Relaxed surfaces of SrHfS4 (P42/mmc)

Miller indices refer to the conventional cell with roughly a = 5.0 Å, c = 9.8 Å. A slab's termination, or an adsorbate's site, needn't be the most stable one. Unless it was free, the lattice is the bulk crystal's, which may come from another functional.

A (001) slab (4 Hf, 16 S and 4 Sr atoms), relaxed in r2SCAN+rVV10 with the first 12 atoms held:
24
Lattice="5.0528 0 0 0 5.0528 0 0 0 33.4614" pbc="T T F"
S 0 2.526 12.704
Hf 0 0 13.251
S 2.526 0 13.798
S 0 1.031 15.753
Sr 2.526 2.526 15.753
S 0 4.022 15.753
S 2.526 0 17.708
Hf 0 0 18.255
S 0 2.526 18.802
S 1.031 0 20.757
S 4.022 0 20.757
Sr 2.526 2.526 20.757
S 2.526 0 7.917
S 0 2.526 8.345
Hf 0 0 8.633
Sr 2.526 2.526 9.932
S 1.204 0 10.844
S 3.849 0 10.844
S 0 2.526 22.799
Hf 0 0 23.424
S 2.526 0 23.725
Sr 2.526 2.526 25.068
S 0 1.03 25.847
S 0 4.023 25.847

A (103) slab (16 Hf, 64 S and 16 Sr atoms), relaxed in r2SCAN+rVV10 with the first 30 atoms held:
96
Lattice="10.1056 0 0 0 18.1644 0 0 0 26.5361" pbc="T T F"
S 0 6.375 11.308
S 5.053 6.375 11.308
Sr 2.526 14.597 11.876
Sr 7.579 14.597 11.876
S 0 4.654 12.444
S 5.053 4.654 12.444
Hf 0 18.083 12.572
Hf 5.053 18.083 12.572
S 2.526 0.22 13.028
S 7.579 0.22 13.028
S 0 9.303 13.028
S 5.053 9.303 13.028
Sr 2.526 3.406 13.268
Sr 7.579 3.406 13.268
S 1.031 12.488 13.268
S 4.022 12.488 13.268
S 6.084 12.488 13.268
S 9.074 12.488 13.268
S 2.526 6.592 13.508
S 7.579 6.592 13.508
S 0 15.674 13.508
S 5.053 15.674 13.508
Hf 0 6.893 13.964
Hf 5.053 6.893 13.964
S 0 2.158 14.092
S 5.053 2.158 14.092
Sr 2.526 10.38 14.66
Sr 7.579 10.38 14.66
S 0 0.437 15.228
S 5.053 0.437 15.228
S 9.055 14.151 6.785
S 0.19 4.866 7.608
S 4.862 4.906 7.634
S 0.124 2.78 7.742
S 4.927 2.817 7.718
S 2.576 15.251 7.688
S 6.28 16.936 7.809
Sr 7.707 12.126 8.332
S 0.142 10.616 8.538
Hf 0.255 14.951 8.475
S 5.029 10.696 8.554
Sr 7.554 1.308 8.826
Hf 4.715 15.529 8.759
Sr 2.542 1.14 9.449
S 0.045 8.812 9.54
S 5.075 8.869 9.518
S 8.936 16.72 9.551
Hf 5.066 4.009 9.877
Hf 10.101 4.019 9.88
S 5.497 13.552 9.979
S 7.579 4.218 10.089
S 2.532 3.953 10.329
S 9.999 13.416 10.269
S 0.822 16.862 10.392
S 4.006 16.825 10.608
S 5.264 1.585 10.712
S 9.901 1.64 10.75
Sr 7.589 7.852 10.831
S 2.581 10.867 10.832
Sr 2.555 8 10.933
S 7.62 10.719 10.859
Hf 0.102 10.969 11.061
Hf 5.073 11.024 11.059
Hf 5.033 13.953 15.477
Hf 10.003 14.007 15.475
Sr 7.55 16.976 15.603
S 7.525 14.11 15.704
S 2.486 14.257 15.677
Sr 2.517 17.124 15.705
S 0.204 5.172 15.786
S 4.842 5.227 15.824
S 6.1 8.152 15.929
S 9.284 8.115 16.144
S 7.573 2.859 16.207
S 0.106 11.56 16.267
S 2.527 2.594 16.447
S 4.608 11.425 16.557
Hf 0.004 2.793 16.656
Hf 5.04 2.803 16.659
S 1.17 8.256 16.986
S 5.03 16.108 17.018
S 10.061 16.164 16.996
Sr 7.564 5.672 17.087
Sr 2.551 5.504 17.71
Hf 5.391 9.447 17.777
S 5.077 14.28 17.982
S 9.964 14.361 17.998
Hf 9.851 10.025 18.061
Sr 2.398 12.85 18.204
S 3.826 8.04 18.727
S 5.179 3.995 18.818
S 9.982 4.032 18.794
S 7.53 9.725 18.848
S 5.244 1.906 18.903
S 9.916 1.946 18.928
S 1.051 10.826 19.751

A (112) slab (8 Hf, 32 S and 8 Sr atoms), relaxed in r2SCAN+rVV10 with the first 14 atoms held:
48
Lattice="7.1458 0 0 0 12.2974 0 0 0 27.0311" pbc="T T F"
Hf 0 1.957 12.062
Hf 3.573 8.105 12.062
S 0.729 4.417 12.922
S 2.844 10.565 12.922
S 5.359 0.473 13.198
S 5.359 6.622 13.198
Sr 3.573 3.993 13.516
Sr 0 10.142 13.516
S 1.786 1.364 13.833
S 1.786 7.512 13.833
S 6.417 3.569 14.109
S 4.302 9.718 14.109
Hf 0 6.029 14.969
Hf 3.573 12.178 14.969
S 2.932 4.119 7.422
S 1.759 11.703 7.832
Sr 0.822 2.223 8.049
S 4.979 1.596 8.348
S 5.458 9.428 8.868
Hf 0.405 10.682 9.428
Hf 3.9 3.693 9.476
S 6.269 0.697 9.825
S 4.205 6.797 9.862
S 1.792 8.869 10.309
Sr 3.645 11.92 10.292
S 6.17 3.814 10.496
S 2.326 2.34 10.655
Sr 7.073 6.616 10.88
S 2.86 5.659 10.975
S 5.401 9.589 10.973
S 0.955 11.889 11.475
S 4.528 2.246 15.556
S 1.828 4.546 16.059
S 6.433 8.476 16.056
Sr 3.5 7.518 16.151
S 5.899 11.795 16.376
S 2.597 10.321 16.535
Sr 0.072 2.215 16.739
S 5.365 5.266 16.723
S 2.696 1.14 17.206
S 0.632 7.338 17.169
Hf 3.978 3.453 17.603
Hf 0.327 10.442 17.555
S 1.885 4.707 18.163
S 1.407 0.241 18.683
Sr 4.394 11.912 18.982
S 5.332 2.432 19.199
S 6.505 10.015 19.609

A (201) slab (20 Hf, 80 S and 20 Sr atoms), relaxed in r2SCAN+rVV10 with the first 46 atoms held:
120
Lattice="10.1056 0 0 0 20.6444 0 0 0 27.6478" pbc="T T F"
S 2.526 0.659 11.853
S 7.579 0.659 11.853
Hf 0 1.189 11.987
Hf 5.053 1.189 11.987
S 0 12.042 12.121
S 5.053 12.042 12.121
S 0 19.155 12.374
S 5.053 19.155 12.374
S 1.031 3.615 12.599
S 4.022 3.615 12.599
S 6.084 3.615 12.599
S 9.074 3.615 12.599
Sr 2.526 13.937 12.599
Sr 7.579 13.937 12.599
S 0 8.72 12.824
S 5.053 8.72 12.824
S 0 15.833 13.078
S 5.053 15.833 13.078
Hf 0 6.041 13.212
Hf 5.053 6.041 13.212
S 2.526 6.572 13.345
S 7.579 6.572 13.345
Sr 2.526 18.789 13.824
Sr 7.579 18.789 13.824
S 2.526 10.363 14.302
S 7.579 10.363 14.302
Hf 0 10.893 14.436
Hf 5.053 10.893 14.436
S 0 1.101 14.57
S 5.053 1.101 14.57
S 0 8.215 14.824
S 5.053 8.215 14.824
Sr 2.526 2.997 15.049
Sr 7.579 2.997 15.049
S 1.031 13.319 15.049
S 4.022 13.319 15.049
S 6.084 13.319 15.049
S 9.074 13.319 15.049
S 0 18.423 15.274
S 5.053 18.423 15.274
S 0 4.892 15.527
S 5.053 4.892 15.527
Hf 0 15.745 15.661
Hf 5.053 15.745 15.661
S 2.526 16.275 15.795
S 7.579 16.275 15.795
S 1.343 17.529 7.25
S 3.71 17.529 7.25
S 5.077 5.192 7.503
S 10.081 5.192 7.503
S 0.047 10.179 7.916
S 5.006 10.179 7.916
S 5.29 14.067 7.972
S 9.868 14.067 7.972
Hf 0.002 7.241 8.59
Hf 5.051 7.241 8.59
Sr 2.526 15.022 8.586
S 0.103 18.32 8.645
S 4.95 18.32 8.645
S 2.526 7.588 8.677
S 7.579 7.64 8.702
Sr 2.526 20.145 9.35
Sr 7.579 20.313 9.283
Sr 2.526 4.718 9.48
Sr 7.579 4.733 9.46
S 0.001 1.325 9.564
S 5.051 1.325 9.564
Hf 5.113 12.104 9.616
Hf 10.045 12.104 9.616
S 2.526 12.33 9.82
S 0.047 9.599 9.922
S 5.006 9.599 9.922
S 7.579 12.056 9.885
S 5.237 14.724 9.964
S 9.921 14.724 9.964
S 5.06 6.043 10.697
S 10.098 6.043 10.697
S 7.579 17.501 10.69
S 2.526 17.113 10.805
Hf 5.094 17.159 11.065
Hf 10.065 17.159 11.065
Sr 7.579 9.396 11.433
Sr 2.526 9.572 11.481
Sr 7.579 7.362 16.167
Sr 2.526 7.539 16.215
Hf 0.041 20.42 16.582
Hf 5.012 20.42 16.582
S 7.579 20.465 16.843
S 0.007 10.892 16.951
S 5.046 10.892 16.951
S 2.526 20.077 16.957
S 0.184 2.211 17.684
S 4.869 2.211 17.684
S 5.099 7.335 17.726
S 10.059 7.335 17.726
S 7.579 4.604 17.828
S 2.526 4.879 17.762
Hf 0.061 4.83 18.031
Hf 4.992 4.83 18.031
S 5.054 15.609 18.084
S 10.104 15.609 18.084
Sr 2.526 12.201 18.188
Sr 7.579 12.217 18.168
Sr 7.579 17.434 18.298
Sr 2.526 17.266 18.365
S 2.526 9.295 18.946
S 7.579 9.346 18.971
S 5.156 19.259 19.003
S 10.003 19.259 19.003
Sr 7.579 1.912 19.062
Hf 5.055 9.694 19.058
Hf 10.104 9.694 19.058
S 0.238 2.867 19.676
S 4.815 2.867 19.676
S 5.099 6.755 19.732
S 10.059 6.755 19.732
S 0.024 11.743 20.145
S 5.028 11.743 20.145
S 6.395 20.05 20.398
S 8.763 20.05 20.398
